Relaxed structures: Pt3PdNi4

Films of Pt3PdNi4 with (110) faces were cut to different thicknesses. Each has the bulk's composition, and bare surfaces. Indices refer to the conventional cell of the ordered crystal (P4mm). The in-plane lattice was held at the bulk's, and all atoms relaxed.

The (110) surface of Pt3PdNi4 (P4mm), 3.8 Å film, spin-polarized, relaxed in PBEsol:
16
Lattice="14.2081 0 0 0 3.7931 0 0 0 14.8965" pbc="T T F"
Pt 1.717 0 6.523
Pt 8.945 0 6.506
Pt 12.444 0 6.51
Pd 3.697 1.897 6.47
Ni 7.172 1.897 6.639
Ni 10.693 1.897 6.585
Ni 14.193 1.897 6.576
Ni 5.492 0 6.693
Ni 5.492 1.897 8.203
Ni 7.172 0 8.258
Ni 10.693 0 8.312
Ni 14.193 0 8.32
Pd 3.697 0 8.427
Pt 1.717 1.897 8.374
Pt 8.945 1.897 8.39
Pt 12.444 1.897 8.386

The (110) surface of Pt3PdNi4 (P4mm), 3.8 Å film, spin-polarized, relaxed in r2SCAN (doubtful):
16
Lattice="14.1786 0 0 0 3.8349 0 0 0 14.8965" pbc="T T F"
Pt 1.666 0 6.514
Pt 8.878 0 6.47
Pt 12.373 0 6.493
Pd 3.753 1.917 6.482
Ni 14.16 1.917 6.529
Ni 7.202 1.917 6.597
Ni 10.667 1.917 6.563
Ni 5.521 0 6.662
Ni 5.521 1.917 8.235
Ni 7.202 0 8.3
Ni 10.667 0 8.334
Pd 3.753 0 8.414
Ni 14.16 0 8.368
Pt 1.666 1.917 8.383
Pt 8.878 1.917 8.427
Pt 12.373 1.917 8.404

The (110) surface of Pt3PdNi4 (P4mm), 5.7 Å film, spin-polarized, relaxed in PBEsol:
24
Lattice="14.2081 0 0 0 3.7931 0 0 0 16.7931" pbc="T T F"
Pd 3.777 1.897 6.444
Pt 1.711 0 6.523
Pt 8.9 0 6.521
Pt 12.436 0 6.526
Ni 10.672 1.897 6.548
Ni 14.2 1.897 6.592
Ni 5.562 0 6.695
Ni 7.094 1.897 6.674
Pd 3.74 0 8.397
Ni 7.148 0 8.397
Ni 10.666 0 8.397
Ni 14.196 0 8.397
Pt 1.785 1.897 8.397
Ni 5.475 1.897 8.397
Pt 8.93 1.897 8.397
Pt 12.415 1.897 8.397
Ni 5.562 0 10.098
Ni 7.094 1.897 10.119
Ni 10.672 1.897 10.245
Ni 14.2 1.897 10.201
Pt 1.711 0 10.27
Pt 8.9 0 10.273
Pt 12.436 0 10.267
Pd 3.777 1.897 10.349

The (110) surface of Pt3PdNi4 (P4mm), 5.7 Å film, spin-polarized, relaxed in r2SCAN (doubtful):
24
Lattice="14.1786 0 0 0 3.8349 0 0 0 16.7931" pbc="T T F"
Pd 3.823 1.917 6.422
Pt 1.694 0 6.504
Pt 8.864 0 6.494
Pt 12.401 0 6.506
Ni 10.64 1.917 6.478
Ni 14.175 1.917 6.526
Ni 7.076 1.917 6.638
Ni 5.574 0 6.662
Pd 3.759 0 8.397
Ni 7.147 0 8.397
Ni 10.641 0 8.397
Ni 14.164 0 8.397
Pt 1.751 1.917 8.397
Ni 5.469 1.917 8.397
Pt 8.889 1.917 8.397
Pt 12.344 1.917 8.397
Ni 5.574 0 10.131
Ni 7.076 1.917 10.155
Pt 1.694 0 10.289
Pt 8.864 0 10.299
Pt 12.401 0 10.287
Ni 10.64 1.917 10.315
Ni 14.175 1.917 10.267
Pd 3.823 1.917 10.371

The (110) surface of Pt3PdNi4 (P4mm), 7.6 Å film, spin-polarized, relaxed in PBEsol:
32
Lattice="14.2081 0 0 0 3.7931 0 0 0 18.6896" pbc="T T F"
Pd 3.8 1.897 6.446
Pt 1.722 0 6.51
Pt 8.842 0 6.536
Pt 12.453 0 6.526
Ni 10.662 1.897 6.574
Ni 14.206 1.897 6.592
Ni 5.594 0 6.676
Ni 7.074 1.897 6.678
Ni 0.005 0 8.406
Pd 3.77 0 8.368
Ni 7.095 0 8.448
Ni 10.659 0 8.355
Pt 1.78 1.897 8.39
Ni 5.508 1.897 8.426
Pt 8.906 1.897 8.406
Pt 12.42 1.897 8.406
Ni 7.095 1.897 10.242
Pt 1.78 0 10.3
Ni 5.508 0 10.264
Pt 8.906 0 10.284
Pt 12.42 0 10.283
Ni 0.005 1.897 10.284
Pd 3.77 1.897 10.322
Ni 10.659 1.897 10.335
Ni 7.074 0 12.011
Ni 5.594 1.897 12.014
Ni 10.662 0 12.116
Ni 14.206 0 12.098
Pd 3.8 0 12.244
Pt 1.722 1.897 12.18
Pt 8.842 1.897 12.154
Pt 12.453 1.897 12.164

The (110) surface of Pt3PdNi4 (P4mm), 7.6 Å film, spin-polarized, relaxed in r2SCAN (doubtful):
32
Lattice="14.1786 0 0 0 3.8349 0 0 0 18.6896" pbc="T T F"
Pd 3.856 1.917 6.406
Pt 1.711 0 6.478
Pt 8.798 0 6.492
Pt 12.45 0 6.485
Ni 10.641 1.917 6.508
Ni 14.173 1.917 6.494
Ni 5.599 0 6.665
Ni 7.05 1.917 6.671
Pd 3.76 0 8.341
Ni 10.637 0 8.311
Ni 14.163 0 8.399
Pt 1.732 1.917 8.37
Ni 5.491 1.917 8.438
Pt 8.915 1.917 8.372
Pt 12.364 1.917 8.386
Ni 7.099 0 8.464
Ni 7.099 1.917 10.225
Pt 1.732 0 10.32
Ni 5.491 0 10.252
Pt 8.915 0 10.318
Pt 12.364 0 10.303
Pd 3.76 1.917 10.349
Ni 14.163 1.917 10.291
Ni 10.637 1.917 10.378
Ni 7.05 0 12.018
Ni 5.599 1.917 12.025
Ni 10.641 0 12.181
Ni 14.173 0 12.196
Pt 1.711 1.917 12.212
Pt 8.798 1.917 12.197
Pt 12.45 1.917 12.205
Pd 3.856 0 12.284

The (110) surface of Pt3PdNi4 (P4mm), 9.5 Å film, spin-polarized, relaxed in PBEsol:
40
Lattice="14.2081 0 0 0 3.7931 0 0 0 20.5862" pbc="T T F"
Pd 3.808 1.897 6.445
Pt 1.733 0 6.487
Pt 8.837 0 6.54
Pt 12.435 0 6.517
Ni -0.001 1.897 6.58
Ni 10.649 1.897 6.596
Ni 5.598 0 6.678
Ni 7.077 1.897 6.67
Ni 0.008 0 8.37
Pd 3.774 0 8.367
Ni 10.66 0 8.361
Pt 1.777 1.897 8.375
Ni 5.521 1.897 8.42
Pt 8.881 1.897 8.421
Pt 12.435 1.897 8.405
Ni 7.089 0 8.458
Pt 1.755 0 10.293
Ni 5.529 0 10.293
Pt 8.899 0 10.293
Pt 12.442 0 10.293
Ni 0.017 1.897 10.293
Pd 3.783 1.897 10.293
Ni 7.064 1.897 10.293
Ni 10.668 1.897 10.293
Ni 7.089 0 12.128
Ni 0.008 0 12.217
Pd 3.774 0 12.219
Ni 10.66 0 12.225
Pt 1.777 1.897 12.211
Ni 5.521 1.897 12.166
Pt 8.881 1.897 12.165
Pt 12.435 1.897 12.181
Ni 5.598 0 13.908
Ni 7.077 1.897 13.916
Pt 8.837 0 14.046
Ni -0.001 1.897 14.007
Ni 10.649 1.897 13.99
Pt 1.733 0 14.099
Pt 12.435 0 14.069
Pd 3.808 1.897 14.141

The (110) surface of Pt3PdNi4 (P4mm), 9.5 Å film, spin-polarized, relaxed in r2SCAN:
40
Lattice="14.1786 0 0 0 3.8349 0 0 0 20.5862" pbc="T T F"
Pt 1.712 0 6.443
Pd 3.865 1.917 6.401
Pt 8.792 0 6.499
Pt 12.418 0 6.473
Ni 0.003 1.917 6.475
Ni 10.625 1.917 6.523
Ni 5.604 0 6.656
Ni 7.046 1.917 6.65
Ni 0 0 8.35
Pd 3.765 0 8.335
Ni 10.646 0 8.323
Pt 1.737 1.917 8.343
Ni 5.499 1.917 8.424
Pt 8.884 1.917 8.383
Pt 12.394 1.917 8.381
Ni 7.091 0 8.473
Pt 1.712 0 10.293
Ni 5.525 0 10.293
Pt 8.921 0 10.293
Pt 12.415 0 10.293
Ni 0.003 1.917 10.293
Pd 3.766 1.917 10.293
Ni 7.046 1.917 10.293
Ni 10.655 1.917 10.293
Ni 7.091 0 12.113
Ni 0 0 12.236
Pt 1.737 1.917 12.243
Ni 5.499 1.917 12.162
Pt 8.884 1.917 12.203
Pt 12.394 1.917 12.205
Pd 3.765 0 12.251
Ni 10.646 0 12.263
Ni 5.604 0 13.93
Ni 7.046 1.917 13.936
Pt 1.712 0 14.143
Pt 8.792 0 14.087
Pt 12.418 0 14.113
Ni 0.003 1.917 14.111
Ni 10.625 1.917 14.063
Pd 3.865 1.917 14.185
